Relaxed point defects in BiSbS3 (Pnma)

Each is one defect in a periodic cell, named by the atoms that it adds and removes. Nearby atoms may have rearranged, and its site needn't be the most stable one. Unless it was free, the lattice is the bulk crystal's, which may come from another functional.

Ti in place of one Bi atom (Bi11S36Sb12Ti, charge +2, atomic moments summing to 0.6 μB), relaxed in HSE06:
60
Lattice="0 0 11.1336 11.3212 0 0 0 11.7961 0" pbc="T T T"
Sb 7.334 6.919 0.411
Sb 7.364 2.97 0.469
Sb 7.362 10.861 0.457
S 1.303 6.863 0.745
S 0.957 2.608 0.826
S 0.944 11.091 0.835
S 5.125 2.966 1.42
S 5.115 6.892 1.418
S 5.128 10.828 1.416
Bi 11.279 4.808 1.88
Bi 11.271 8.916 1.891
S 8.043 1.002 2.077
S 8.015 4.918 2.079
S 8.018 8.87 2.07
Ti 0.599 0.962 2.469
S 2.571 0.964 3.441
S 2.267 4.917 3.395
S 2.253 8.828 3.388
Bi 5.894 1.005 3.704
Bi 5.85 4.926 3.687
Bi 5.857 8.882 3.687
S 10.891 2.685 3.982
S 10.883 11.061 4
S 10.725 6.874 4.182
S 7.057 6.909 4.947
S 7.08 2.985 4.968
Sb 1.72 6.864 4.997
S 7.089 10.831 4.967
Sb 1.736 3.073 5.117
Sb 1.74 10.662 5.11
Sb 9.662 0.981 6.004
Sb 9.606 4.996 5.988
Sb 9.605 8.752 6.014
S 4.211 4.877 6.219
S 4.21 8.854 6.209
S 4.275 0.965 6.265
S 0.608 4.836 6.783
S 0.604 8.912 6.811
S 0.601 0.984 6.926
Bi 5.474 2.933 7.493
Bi 5.415 6.872 7.469
Bi 5.476 10.805 7.484
S 9.046 2.969 7.621
S 9.112 6.864 7.615
S 9.043 10.809 7.627
S 3.29 2.952 9.111
Bi 11.233 2.96 9.085
S 3.297 6.887 9.12
S 3.291 10.806 9.112
Bi 11.246 10.813 9.092
Bi 0.082 6.885 9.442
S 6.173 0.979 9.776
S 6.185 4.943 9.777
S 6.192 8.826 9.789
S 9.92 1.002 10.28
S 9.994 4.935 10.408
S 9.994 8.841 10.389
Sb 3.933 0.967 10.726
Sb 3.969 4.897 10.762
Sb 3.966 8.839 10.763

V in place of one Bi atom (Bi11S36Sb12V, charge +2), loosely relaxed in r2SCAN+rVV10:
60
Lattice="0 0 11.1336 11.3212 0 0 0 11.7961 0" pbc="T T T"
Sb 7.363 6.897 0.429
Sb 7.378 2.939 0.468
Sb 7.386 10.872 0.455
S 1.301 6.861 0.752
S 1.059 2.579 0.931
S 1.001 11.149 0.921
S 5.098 2.976 1.427
S 5.104 6.901 1.442
S 5.104 10.815 1.419
Bi 11.248 4.842 1.925
Bi 11.242 8.893 1.942
S 8.063 1.001 2.107
S 8.029 4.919 2.121
S 8.043 8.87 2.11
V 0.77 0.973 2.43
S 2.641 0.955 3.434
S 2.326 4.868 3.361
S 2.317 8.857 3.357
Bi 5.861 1.008 3.693
Bi 5.78 4.932 3.685
Bi 5.8 8.882 3.678
S 10.942 2.61 3.922
S 10.944 11.135 3.938
S 10.772 6.856 4.045
S 7.068 2.988 4.966
Sb 1.758 6.85 4.989
S 7.021 6.91 4.958
S 7.083 10.839 4.96
Sb 1.768 3.109 5.163
Sb 1.784 10.601 5.155
Sb 9.672 0.966 5.907
Sb 9.559 4.977 5.948
Sb 9.566 8.768 5.965
S 4.189 4.862 6.221
S 4.192 8.88 6.204
S 4.252 0.973 6.269
S 0.613 4.877 6.732
S 0.616 8.86 6.758
S 0.589 0.982 6.949
Bi 5.51 2.931 7.487
Bi 5.434 6.874 7.486
Bi 5.509 10.815 7.477
S 9.009 3.054 7.57
S 9.084 6.87 7.598
S 9.014 10.709 7.572
S 3.25 2.961 9.088
S 3.241 6.898 9.08
S 3.256 10.818 9.084
Bi 11.149 10.884 9.149
Bi 11.121 2.856 9.152
Bi 0.077 6.874 9.433
S 6.18 0.99 9.781
S 6.171 4.96 9.754
S 6.179 8.826 9.762
S 9.734 0.968 10.219
S 9.978 8.834 10.448
S 9.965 4.932 10.462
Sb 3.894 0.986 10.712
Sb 3.918 4.913 10.752
Sb 3.925 8.871 10.765

V in place of one Bi atom (Bi11S36Sb12V, atomic moments summing to 1.8 μB), loosely relaxed in r2SCAN+rVV10:
60
Lattice="0 0 11.1336 11.3212 0 0 0 11.7961 0" pbc="T T T"
Sb 7.345 6.893 0.427
Sb 7.378 2.959 0.48
Sb 7.381 10.865 0.465
S 1.501 2.994 0.659
S 1.34 6.902 0.673
S 1.312 10.864 0.785
S 5.076 2.981 1.387
S 5.076 6.917 1.396
S 5.088 10.821 1.383
V 0.489 1.173 1.688
Bi 0.049 4.861 1.87
Bi 0.012 8.864 1.939
S 7.957 0.997 2.136
S 7.995 4.939 2.112
S 8.002 8.877 2.112
S 2.388 0.837 3.272
S 2.308 4.924 3.413
S 2.282 8.774 3.448
S 10.872 2.446 3.526
Bi 5.707 1.019 3.655
Bi 5.74 4.955 3.706
Bi 5.761 8.882 3.697
S 10.68 6.886 4.243
S 10.704 10.75 4.227
Sb 1.692 2.711 4.845
S 7.02 2.982 4.901
S 7.048 6.919 4.923
S 7.026 10.87 4.926
Sb 1.676 6.747 5.142
Sb 1.706 10.694 5.081
Sb 9.672 8.947 5.969
Sb 9.572 0.98 6.135
Sb 9.537 4.964 6.144
S 4.213 0.994 6.233
S 4.225 4.907 6.222
S 4.23 8.847 6.218
S 0.585 1.024 6.904
S 0.555 4.816 6.868
S 0.589 8.88 6.994
Bi 5.536 2.946 7.43
Bi 5.524 10.814 7.438
Bi 5.517 6.879 7.469
S 8.985 6.819 7.708
S 8.962 2.908 7.812
S 9 10.945 7.765
S 3.309 2.973 9.026
S 3.271 6.899 9.025
S 3.266 10.832 9.035
Bi 11.281 2.968 9.288
Bi 11.292 6.893 9.29
Bi 0.003 10.874 9.408
S 6.219 0.996 9.724
S 6.217 4.946 9.743
S 6.192 8.865 9.729
S 9.936 8.871 10.415
S 9.951 4.929 10.491
Sb 3.948 0.991 10.684
Sb 3.936 4.92 10.705
Sb 3.917 8.851 10.707
S 10.211 1.079 10.867

V in place of one Bi atom (Bi11S36Sb12V, charge -2, atomic moments summing to 1.9 μB), relaxed in r2SCAN+rVV10:
60
Lattice="0 0 11.1336 11.3212 0 0 0 11.7961 0" pbc="T T T"
Sb 7.35 6.872 0.424
Sb 7.382 2.924 0.487
Sb 7.445 10.849 0.477
S 1.382 6.871 0.606
S 1.422 10.818 0.667
S 1.446 2.948 0.75
S 5.056 2.978 1.391
S 5.067 6.896 1.387
S 5.093 10.82 1.355
Bi 0.058 8.907 1.808
V 0.414 0.986 1.855
Bi 0.079 4.84 1.967
S 7.966 4.921 2.136
S 7.981 8.872 2.12
S 7.908 0.995 2.181
S 2.354 0.813 3.362
S 2.335 5.024 3.418
S 2.321 8.792 3.419
Bi 5.612 0.998 3.63
Bi 5.685 4.963 3.638
S 10.851 2.635 3.708
Bi 5.699 8.893 3.667
S 10.751 10.806 4.091
S 10.689 6.963 4.211
S 6.946 2.967 4.867
S 7.006 6.927 4.871
S 6.991 10.873 4.884
Sb 1.634 2.729 5.018
Sb 1.689 6.799 5.13
Sb 1.704 10.717 5.05
Sb 9.71 8.809 5.917
Sb 9.525 1.028 6.141
Sb 9.489 4.872 6.058
S 4.248 4.917 6.235
S 4.278 8.843 6.239
S 4.24 0.977 6.269
S 0.542 4.766 6.706
S 0.58 1.063 6.848
S 0.562 8.873 6.988
Bi 5.598 2.949 7.391
Bi 5.598 6.867 7.441
Bi 5.609 10.813 7.436
S 8.999 6.752 7.629
S 8.962 2.977 7.756
S 8.947 11.016 7.762
S 3.304 2.964 9.009
S 3.319 6.907 8.988
S 3.323 10.835 9.002
Bi 0.069 6.669 9.353
Bi 0.179 3.168 9.493
Bi 11.212 10.934 9.467
S 6.232 1.01 9.741
S 6.239 8.864 9.731
S 6.203 4.94 9.76
S 9.939 8.879 10.431
S 9.831 4.923 10.594
Sb 3.947 0.988 10.673
Sb 3.878 4.939 10.664
Sb 3.926 8.898 10.669
S 10.139 1.019 11

V in place of one Bi atom (Bi11S36Sb12V, charge -4, atomic moments summing to 3.2 μB), loosely relaxed in r2SCAN+rVV10:
60
Lattice="0 0 11.1336 11.3212 0 0 0 11.7961 0" pbc="T T T"
S 9.909 0.752 0.056
Sb 7.381 6.965 0.437
Sb 7.344 3.064 0.531
Sb 7.586 11.022 0.473
S 1.418 6.786 0.666
S 1.423 10.802 0.699
S 1.335 2.863 0.814
S 5.02 3.029 1.435
S 5.084 6.959 1.383
S 5.08 10.802 1.392
Bi 0.026 8.896 1.79
Bi 11.298 4.807 1.946
V 0.312 0.878 1.99
S 7.838 1.056 2.232
S 7.936 4.984 2.171
S 8.016 8.886 2.155
S 2.371 0.893 3.352
S 2.289 4.988 3.408
S 2.35 8.756 3.388
Bi 5.504 0.979 3.592
Bi 5.707 8.914 3.624
Bi 5.563 5.027 3.719
S 10.8 2.673 3.773
S 10.797 10.919 3.858
S 10.691 6.95 4.189
S 6.914 2.969 4.797
S 7.003 6.933 4.875
S 6.955 10.923 4.876
Sb 1.64 2.799 5.01
Sb 1.657 10.776 5.018
Sb 1.726 6.854 5.087
Sb 9.489 4.819 5.997
Sb 9.661 8.63 5.992
Sb 9.466 0.946 6.121
S 4.147 0.971 6.222
S 4.264 4.937 6.199
S 4.278 8.863 6.23
S 0.525 4.751 6.673
S 0.542 0.984 6.756
S 0.557 8.896 6.902
Bi 5.919 2.729 7.273
Bi 5.576 6.875 7.392
Bi 5.616 10.911 7.368
S 9.023 6.727 7.604
S 8.937 2.975 7.686
S 8.914 10.973 7.786
S 3.375 2.932 9.01
S 3.331 6.895 8.984
S 3.336 10.884 9.033
Bi 0.302 6.463 9.444
Bi 0.529 3.34 9.466
Bi 11.168 10.984 9.552
S 6.251 8.879 9.705
S 6.234 4.943 9.774
S 6.23 1.01 9.856
S 9.985 8.888 10.448
Sb 3.898 4.923 10.613
S 9.825 4.89 10.577
Sb 3.914 0.979 10.733
Sb 3.992 8.958 10.7

V in place of one Bi atom (Bi11S36Sb12V, charge -3, atomic moments summing to 2.5 μB), relaxed in r2SCAN+rVV10:
60
Lattice="0 0 11.1336 11.3212 0 0 0 11.7961 0" pbc="T T T"
S 9.931 0.743 0.073
Sb 7.388 6.971 0.427
Sb 7.367 3.026 0.496
Sb 7.624 11.004 0.463
S 1.426 6.793 0.661
S 1.446 10.804 0.692
S 1.362 2.842 0.793
S 5.037 3.001 1.391
S 5.092 6.947 1.378
S 5.095 10.837 1.351
Bi 0.041 8.903 1.791
V 0.337 0.875 1.998
Bi 0.034 4.787 1.952
S 8.015 8.909 2.138
S 7.853 1.054 2.221
S 7.946 4.963 2.15
S 2.403 0.9 3.374
S 2.312 4.987 3.425
S 2.343 8.752 3.399
Bi 5.539 0.992 3.607
Bi 5.633 4.993 3.625
Bi 5.707 8.927 3.619
S 10.825 2.67 3.776
S 10.813 10.925 3.845
S 10.668 6.95 4.185
S 6.902 2.99 4.823
S 6.974 6.944 4.854
S 6.964 10.9 4.876
Sb 1.653 2.803 5.017
Sb 1.655 10.769 5.023
Sb 1.669 6.87 5.092
Sb 9.456 4.787 6.008
Sb 9.637 8.635 6
Sb 9.515 0.939 6.097
S 4.249 4.917 6.236
S 4.266 8.862 6.235
S 4.241 0.985 6.293
S 0.493 4.754 6.681
S 0.567 0.979 6.773
S 0.546 8.885 6.898
Bi 5.668 2.959 7.34
Bi 5.593 6.897 7.426
Bi 5.621 10.82 7.434
S 8.994 6.722 7.607
S 8.905 2.927 7.673
S 8.92 10.971 7.767
S 3.346 2.966 9.016
S 3.327 6.914 8.986
S 3.338 10.848 9.016
Bi 0.281 6.466 9.449
Bi 0.473 3.351 9.472
Bi 11.171 10.97 9.562
S 6.24 8.851 9.71
S 6.244 1.037 9.765
S 6.212 4.954 9.757
S 9.971 8.887 10.458
S 9.819 4.888 10.602
Sb 3.87 4.952 10.627
Sb 3.962 0.95 10.718
Sb 3.962 8.956 10.709

V in place of one Bi atom (Bi11S36Sb12V, charge -1, atomic moments summing to 2.6 μB), loosely relaxed in r2SCAN+rVV10:
60
Lattice="0 0 11.1336 11.3212 0 0 0 11.7961 0" pbc="T T T"
Sb 7.355 6.9 0.445
Sb 7.385 2.966 0.482
Sb 7.381 10.862 0.477
S 1.376 6.909 0.597
S 1.438 2.984 0.667
S 1.358 10.81 0.669
S 5.07 2.969 1.387
S 5.077 6.904 1.391
S 5.077 10.823 1.381
V 0.412 1.052 1.795
Bi 0.09 4.863 1.872
Bi 0.099 8.867 1.864
S 7.939 0.999 2.149
S 7.995 4.926 2.126
S 8.004 8.872 2.12
S 2.35 0.84 3.357
S 2.325 4.979 3.426
S 2.31 8.798 3.443
Bi 5.678 1.008 3.671
S 10.851 2.673 3.738
Bi 5.731 4.958 3.695
Bi 5.746 8.874 3.685
S 10.743 10.778 4.179
S 10.705 6.906 4.255
Sb 1.682 2.772 4.946
S 7 2.976 4.896
S 7.038 6.918 4.905
S 7.02 10.859 4.904
Sb 1.734 10.742 5.082
Sb 1.688 6.776 5.162
Sb 9.684 8.911 5.936
Sb 9.573 1.009 6.099
Sb 9.578 4.956 6.102
S 4.25 4.903 6.233
S 4.269 8.84 6.229
S 4.244 0.977 6.26
S 0.59 1.028 6.879
S 0.586 4.826 6.877
S 0.565 8.878 7.01
Bi 5.564 2.94 7.443
Bi 5.57 10.808 7.446
Bi 5.543 6.871 7.474
S 8.964 6.812 7.674
S 8.984 10.941 7.714
S 8.97 2.929 7.756
S 3.305 2.959 9.014
S 3.291 6.889 9.006
S 3.292 10.823 9.009
Bi 11.261 6.878 9.243
Bi 11.269 2.939 9.392
Bi 11.271 10.875 9.382
S 6.205 8.847 9.735
S 6.21 0.988 9.752
S 6.208 4.939 9.752
S 9.918 8.854 10.396
S 9.927 4.925 10.482
Sb 3.918 0.976 10.681
Sb 3.908 4.887 10.699
Sb 3.901 8.854 10.682
S 10.106 1.032 10.841

V in place of one Bi atom (Bi11S36Sb12V, charge +1, atomic moments summing to 0.9 μB), loosely relaxed in r2SCAN+rVV10:
60
Lattice="0 0 11.1336 11.3212 0 0 0 11.7961 0" pbc="T T T"
Sb 7.367 2.934 0.474
Sb 7.372 6.903 0.453
Sb 7.373 10.877 0.463
S 1.359 6.861 0.711
S 1.046 2.592 0.839
S 0.989 11.143 0.855
S 5.088 2.976 1.431
S 5.1 6.898 1.439
S 5.092 10.814 1.425
Bi 11.31 4.795 1.88
Bi 11.298 8.923 1.898
S 8.055 1.001 2.115
S 8.024 4.916 2.125
S 8.03 8.872 2.119
V 0.727 0.973 2.47
S 2.635 0.971 3.437
S 2.342 4.883 3.379
S 2.333 8.843 3.378
Bi 5.843 1.008 3.698
Bi 5.776 4.928 3.685
Bi 5.786 8.887 3.684
S 10.928 2.653 3.944
S 10.931 11.097 3.95
S 10.783 6.863 4.098
S 7.029 6.911 4.944
S 7.072 2.985 4.956
Sb 1.752 6.857 5.021
S 7.079 10.84 4.956
Sb 1.757 3.102 5.161
Sb 1.763 10.619 5.157
Sb 9.594 4.978 5.948
Sb 9.674 0.974 5.956
Sb 9.591 8.761 5.958
S 4.224 4.867 6.238
S 4.222 8.872 6.224
S 4.273 0.972 6.279
S 0.625 4.862 6.774
S 0.625 8.875 6.786
S 0.602 0.975 6.965
Bi 5.542 2.931 7.495
Bi 5.482 6.873 7.483
Bi 5.536 10.813 7.489
S 9.02 3.054 7.585
S 9.084 6.871 7.593
S 9.015 10.7 7.583
S 3.268 2.958 9.075
S 3.273 6.895 9.066
S 3.265 10.819 9.076
Bi 11.138 2.852 9.224
Bi 11.144 10.897 9.21
Bi 0.081 6.88 9.425
S 6.166 0.989 9.798
S 6.184 4.952 9.759
S 6.188 8.831 9.772
S 9.664 0.975 10.193
S 9.955 4.949 10.45
S 9.958 8.819 10.444
Sb 3.866 0.988 10.718
Sb 3.923 4.913 10.747
Sb 3.924 8.866 10.755

V in place of one Bi atom (Bi11S36Sb12V, charge +3, atomic moments summing to 0.7 μB), loosely relaxed in r2SCAN+rVV10:
60
Lattice="0 0 11.1336 11.3212 0 0 0 11.7961 0" pbc="T T T"
Sb 7.367 6.903 0.419
Sb 7.37 2.943 0.473
Sb 7.369 10.866 0.459
S 1.29 6.861 0.773
S 0.981 2.559 0.919
S 0.938 11.161 0.914
S 5.098 2.979 1.436
S 5.109 6.891 1.438
S 5.099 10.817 1.431
Bi 11.222 4.833 1.918
Bi 11.213 8.906 1.931
S 8.081 1.001 2.097
S 8.038 4.918 2.113
S 8.04 8.87 2.104
V 0.73 0.974 2.468
S 2.626 0.961 3.412
S 2.314 4.894 3.364
S 2.299 8.844 3.357
Bi 5.872 1.005 3.701
Bi 5.792 4.922 3.694
Bi 5.796 8.88 3.693
S 10.948 2.616 3.937
S 10.941 11.134 3.948
S 10.744 6.867 4.099
S 7.094 2.98 4.974
Sb 1.761 6.863 4.981
S 7.04 6.908 4.962
S 7.101 10.832 4.967
Sb 1.785 3.129 5.162
Sb 1.789 10.605 5.153
Sb 9.687 0.98 5.925
Sb 9.584 4.994 5.972
Sb 9.577 8.761 6.002
S 4.197 4.859 6.214
S 4.195 8.873 6.2
S 4.258 0.97 6.258
S 0.628 4.858 6.768
S 0.623 8.885 6.791
S 0.61 0.982 6.96
Bi 5.519 2.93 7.48
Bi 5.445 6.874 7.482
Bi 5.516 10.814 7.467
S 9.023 3.008 7.597
S 9.089 6.865 7.627
S 9.019 10.77 7.601
Bi 11.198 2.903 9.109
S 3.252 2.953 9.088
S 3.253 6.891 9.086
S 3.254 10.811 9.088
Bi 11.217 10.852 9.11
Bi 0.101 6.879 9.447
S 6.165 0.979 9.776
S 6.175 4.952 9.752
S 6.186 8.822 9.763
S 9.812 0.98 10.242
S 9.981 4.925 10.446
S 9.992 8.846 10.427
Sb 3.886 0.978 10.712
Sb 3.929 4.911 10.763
Sb 3.931 8.854 10.766

V in place of one Bi atom (Bi11S36Sb12V, charge +3, atomic moments summing to 0.6 μB), loosely relaxed in HSE06:
60
Lattice="0 0 11.1336 11.3212 0 0 0 11.7961 0" pbc="T T T"
Sb 7.335 6.914 0.395
Sb 7.362 2.96 0.465
Sb 7.359 10.862 0.451
S 1.263 6.867 0.811
S 0.888 2.529 0.936
S 0.854 11.178 0.936
S 5.128 2.976 1.425
S 5.127 6.891 1.429
S 5.129 10.814 1.42
Bi 11.211 4.823 1.922
Bi 11.198 8.917 1.936
S 8.052 1 2.067
S 8.03 4.917 2.073
S 8.031 8.868 2.064
V 0.721 0.97 2.501
S 2.597 0.959 3.372
S 2.268 4.911 3.375
S 2.248 8.834 3.371
Bi 5.929 1.005 3.699
Bi 5.87 4.924 3.685
Bi 5.875 8.879 3.684
S 10.952 2.609 3.96
S 10.941 11.139 3.978
S 10.735 6.864 4.125
Sb 1.74 6.866 4.946
S 7.093 2.981 4.985
S 7.056 6.906 4.971
S 7.103 10.83 4.978
Sb 1.756 3.161 5.159
Sb 1.754 10.579 5.153
Sb 9.704 0.985 5.93
Sb 9.584 5.005 5.972
Sb 9.58 8.759 6.003
S 4.187 4.862 6.206
S 4.186 8.864 6.193
S 4.251 0.966 6.251
S 0.618 4.838 6.745
S 0.615 8.911 6.771
S 0.604 0.988 6.947
Bi 5.449 2.924 7.49
Bi 5.371 6.871 7.485
Bi 5.447 10.812 7.476
S 9.054 3.001 7.585
S 9.156 6.865 7.607
S 9.052 10.777 7.586
Bi 11.217 2.944 9.044
Bi 11.231 10.828 9.05
S 3.271 2.95 9.127
S 3.271 6.888 9.139
S 3.271 10.806 9.127
Bi 0.115 6.881 9.51
S 6.16 0.977 9.778
S 6.174 4.949 9.77
S 6.182 8.82 9.781
S 9.88 0.998 10.224
S 10.02 4.919 10.437
S 10.031 8.855 10.42
Sb 3.921 0.969 10.724
Sb 3.971 4.897 10.779
Sb 3.97 8.843 10.782

V in place of one Bi atom (Bi11S36Sb12V, charge +2), loosely relaxed in HSE06:
60
Lattice="0 0 11.1336 11.3212 0 0 0 11.7961 0" pbc="T T T"
Sb 7.336 6.907 0.426
Sb 7.357 10.873 0.447
Sb 7.352 2.949 0.461
S 1.28 6.861 0.77
S 1.051 2.565 0.977
S 0.981 11.164 0.963
S 5.112 2.978 1.412
S 5.112 6.9 1.427
S 5.116 10.814 1.404
Bi 11.275 4.835 1.938
Bi 11.266 8.899 1.955
S 8.028 1.002 2.074
S 8.009 4.918 2.084
S 8.02 8.871 2.073
V 0.782 0.971 2.458
S 2.625 0.953 3.423
S 2.292 4.878 3.385
S 2.282 8.85 3.382
Bi 5.898 1.009 3.684
Bi 5.838 4.929 3.673
Bi 5.853 8.883 3.67
S 10.953 2.602 3.938
S 10.787 6.858 4.043
S 10.952 11.141 3.961
S 7.068 2.984 4.958
Sb 1.739 6.849 4.977
S 7.02 6.909 4.952
S 7.078 10.842 4.957
Sb 1.734 3.135 5.161
Sb 1.746 10.577 5.159
Sb 9.704 0.972 5.906
Sb 9.576 4.98 5.943
Sb 9.58 8.768 5.96
S 4.19 4.86 6.222
S 4.189 8.874 6.213
S 4.251 0.971 6.265
S 0.609 4.869 6.7
S 0.609 8.867 6.726
S 0.578 0.985 6.944
Bi 5.46 2.926 7.489
S 9.04 3.068 7.531
Bi 5.373 6.871 7.491
S 9.041 10.7 7.53
Bi 5.455 10.819 7.481
S 9.146 6.868 7.563
S 3.283 2.954 9.116
S 3.26 6.893 9.126
S 3.285 10.821 9.116
Bi 11.117 10.895 9.145
Bi 11.094 2.852 9.154
Bi 0.056 6.876 9.474
S 6.178 0.988 9.792
S 6.174 4.957 9.767
S 6.181 8.824 9.775
S 9.709 0.97 10.19
S 9.979 4.928 10.469
S 9.991 8.844 10.452
Sb 3.929 0.981 10.719
Sb 3.957 4.902 10.75
Sb 3.961 8.866 10.761

V in place of one Bi atom (Bi11S36Sb12V, charge +1, atomic moments summing to 1 μB), loosely relaxed in HSE06:
60
Lattice="0 0 11.1336 11.3212 0 0 0 11.7961 0" pbc="T T T"
Sb 7.342 2.947 0.468
Sb 7.345 6.91 0.455
Sb 7.344 10.875 0.461
S 1.342 6.863 0.719
S 1.057 2.601 0.86
S 0.999 11.132 0.87
S 5.1 2.977 1.416
S 5.104 6.897 1.422
S 5.1 10.813 1.41
Bi 0.027 4.783 1.883
Bi 0.011 8.939 1.902
S 8.017 1.005 2.087
S 8 4.915 2.091
S 8.006 8.872 2.087
V 0.721 0.971 2.49
S 2.606 0.971 3.437
S 2.31 4.889 3.406
S 2.3 8.841 3.404
Bi 5.873 1.009 3.69
Bi 5.828 4.928 3.674
Bi 5.835 8.886 3.674
S 10.931 2.659 3.965
S 10.932 11.087 3.976
S 10.79 6.865 4.107
S 7.067 2.98 4.946
S 7.026 6.911 4.938
S 7.071 10.844 4.947
Sb 1.728 6.855 5.009
Sb 1.722 3.121 5.163
Sb 1.726 10.601 5.16
Sb 9.611 4.983 5.939
Sb 9.698 0.978 5.958
Sb 9.608 8.764 5.952
S 4.226 4.863 6.244
S 4.221 8.867 6.235
S 4.276 0.969 6.278
S 0.62 4.861 6.748
S 0.618 8.881 6.762
S 0.587 0.979 6.954
Bi 5.498 2.925 7.499
S 9.056 3.057 7.548
Bi 5.424 6.87 7.492
S 9.048 10.701 7.547
Bi 5.489 10.815 7.493
S 9.143 6.872 7.561
S 3.305 2.95 9.102
S 3.291 6.892 9.107
S 3.3 10.821 9.105
Bi 11.113 2.849 9.226
Bi 11.118 10.907 9.212
Bi 0.056 6.88 9.463
S 6.167 0.986 9.812
S 6.186 4.948 9.775
S 6.19 8.83 9.787
S 9.652 0.979 10.185
S 9.967 8.827 10.444
S 9.962 4.944 10.453
Sb 3.902 0.982 10.725
Sb 3.957 4.904 10.741
Sb 3.957 8.86 10.748

V in place of one Bi atom (Bi11S36Sb12V, atomic moments summing to 1.8 μB), loosely relaxed in HSE06:
60
Lattice="0 0 11.1336 11.3212 0 0 0 11.7961 0" pbc="T T T"
Sb 7.326 6.901 0.426
Sb 7.357 2.973 0.472
Sb 7.35 10.859 0.466
S 1.486 2.991 0.668
S 1.331 6.915 0.661
S 1.296 10.867 0.768
S 5.09 2.976 1.372
S 5.086 6.913 1.375
S 5.089 10.826 1.367
V 0.469 1.161 1.716
Bi 0.105 4.871 1.868
Bi 0.069 8.864 1.939
S 7.944 1 2.1
S 7.968 4.939 2.079
S 7.978 8.879 2.082
S 2.347 0.809 3.312
S 2.277 4.93 3.448
S 2.252 8.779 3.482
S 10.877 2.473 3.557
Bi 5.752 1.017 3.656
Bi 5.786 4.951 3.694
Bi 5.806 8.88 3.681
S 10.72 10.744 4.246
S 10.69 6.902 4.266
Sb 1.662 2.685 4.839
S 7.01 2.979 4.895
S 7.041 6.92 4.908
S 7.018 10.866 4.916
Sb 1.693 10.679 5.096
Sb 1.647 6.727 5.15
Sb 9.703 8.962 5.952
Sb 9.559 4.987 6.15
S 4.224 0.988 6.242
Sb 9.582 0.987 6.155
S 4.242 4.907 6.227
S 4.245 8.845 6.225
S 0.577 1.025 6.881
S 0.552 4.823 6.863
S 0.579 8.88 6.984
Bi 5.495 2.945 7.445
Bi 5.478 6.879 7.475
Bi 5.485 10.815 7.451
S 9.007 6.822 7.688
S 9.028 10.945 7.735
S 9.004 2.927 7.774
S 3.335 2.97 9.058
S 3.303 6.892 9.058
S 3.303 10.832 9.064
Bi 11.251 2.971 9.295
Bi 11.245 6.898 9.27
Bi 11.281 10.866 9.401
S 6.212 0.994 9.748
S 6.189 8.858 9.746
S 6.212 4.948 9.764
S 9.927 8.872 10.405
S 9.962 4.931 10.478
Sb 3.969 0.984 10.686
Sb 3.959 4.908 10.705
Sb 3.945 8.846 10.702
S 10.204 1.077 10.829

V in place of one Bi atom (Bi11S36Sb12V, charge -1, atomic moments summing to 2.6 μB), loosely relaxed in HSE06:
60
Lattice="0 0 11.1336 11.3212 0 0 0 11.7961 0" pbc="T T T"
Sb 7.321 6.909 0.437
Sb 7.351 2.973 0.475
Sb 7.345 10.87 0.47
S 1.373 6.894 0.603
S 1.425 2.971 0.672
S 1.346 10.804 0.656
S 5.074 2.974 1.368
S 5.08 6.903 1.381
S 5.076 10.825 1.366
V 0.386 1.022 1.836
Bi 0.148 4.848 1.886
Bi 0.156 8.864 1.862
S 7.917 1.004 2.116
S 7.956 4.929 2.088
S 7.964 8.877 2.082
S 2.326 0.826 3.393
S 2.306 4.977 3.465
S 2.292 8.805 3.475
Bi 5.715 1.01 3.665
Bi 5.767 4.955 3.682
Bi 5.782 8.874 3.672
S 10.838 2.686 3.775
S 10.751 10.772 4.197
S 10.714 6.924 4.279
S 6.993 2.976 4.884
S 7.039 6.918 4.889
S 7.01 10.864 4.889
Sb 1.642 2.736 4.952
Sb 1.714 10.752 5.069
Sb 1.668 6.768 5.159
Sb 9.72 8.93 5.929
Sb 9.594 1.018 6.095
Sb 9.601 4.965 6.1
S 4.265 4.905 6.243
S 4.28 8.839 6.24
S 4.26 0.973 6.27
S 0.585 1.036 6.861
S 0.578 4.836 6.87
S 0.564 8.877 7.001
Bi 5.533 2.946 7.451
Bi 5.508 6.872 7.486
Bi 5.539 10.803 7.457
S 8.994 6.818 7.641
S 9.014 2.937 7.721
S 9.017 10.958 7.679
S 3.345 2.959 9.046
S 3.319 6.887 9.039
S 3.337 10.818 9.042
Bi 11.218 6.886 9.23
Bi 11.239 2.942 9.408
Bi 11.233 10.866 9.38
S 6.205 0.99 9.763
S 6.205 4.934 9.771
S 6.2 8.847 9.757
S 9.901 8.859 10.385
S 9.927 4.932 10.477
Sb 3.948 0.969 10.685
Sb 3.94 4.884 10.7
Sb 3.932 8.841 10.685
S 10.098 1.023 10.807

V in place of one Bi atom (Bi11S36Sb12V, charge -2, atomic moments summing to 2 μB), relaxed in HSE06:
60
Lattice="0 0 11.1336 11.3212 0 0 0 11.7961 0" pbc="T T T"
Sb 7.311 6.885 0.43
Sb 7.338 2.94 0.481
Sb 7.41 10.86 0.474
S 1.378 6.878 0.595
S 1.435 2.97 0.731
S 1.413 10.817 0.656
S 5.097 10.827 1.34
S 5.055 2.973 1.369
S 5.067 6.901 1.37
Bi 0.114 8.911 1.809
V 0.391 0.992 1.866
Bi 0.154 4.849 1.981
S 7.889 1.005 2.139
S 7.929 4.925 2.101
S 7.946 8.879 2.09
S 2.342 0.793 3.404
S 2.323 5.045 3.443
S 2.306 8.8 3.443
Bi 5.663 1 3.632
Bi 5.728 4.964 3.634
S 10.857 2.667 3.73
Bi 5.743 8.889 3.653
S 10.758 10.774 4.119
S 10.711 6.973 4.236
S 6.943 2.972 4.861
S 7.005 6.924 4.858
S 6.988 10.871 4.87
Sb 1.603 2.685 5.025
Sb 1.692 10.711 5.036
Sb 1.671 6.791 5.151
Sb 9.745 8.769 5.925
Sb 9.56 1.023 6.137
Sb 9.533 4.853 6.063
S 4.261 4.918 6.246
S 4.296 8.847 6.25
S 4.259 0.976 6.276
S 0.553 4.776 6.705
S 0.586 1.069 6.83
S 0.556 8.842 6.996
Bi 5.56 2.952 7.409
Bi 5.586 10.812 7.438
Bi 5.561 6.869 7.455
S 9.017 6.727 7.602
S 8.995 2.972 7.722
S 8.979 11.041 7.736
S 3.339 2.961 9.028
S 3.35 6.908 9.01
S 3.367 10.833 9.024
Bi 0.01 6.681 9.366
Bi 0.093 3.174 9.514
Bi 11.167 10.923 9.478
S 6.233 8.86 9.75
S 6.226 1.01 9.762
S 6.189 4.945 9.77
S 9.922 8.892 10.443
Sb 3.895 4.932 10.646
S 9.815 4.923 10.586
Sb 3.971 0.981 10.669
Sb 3.955 8.894 10.662
S 10.104 1.026 10.936
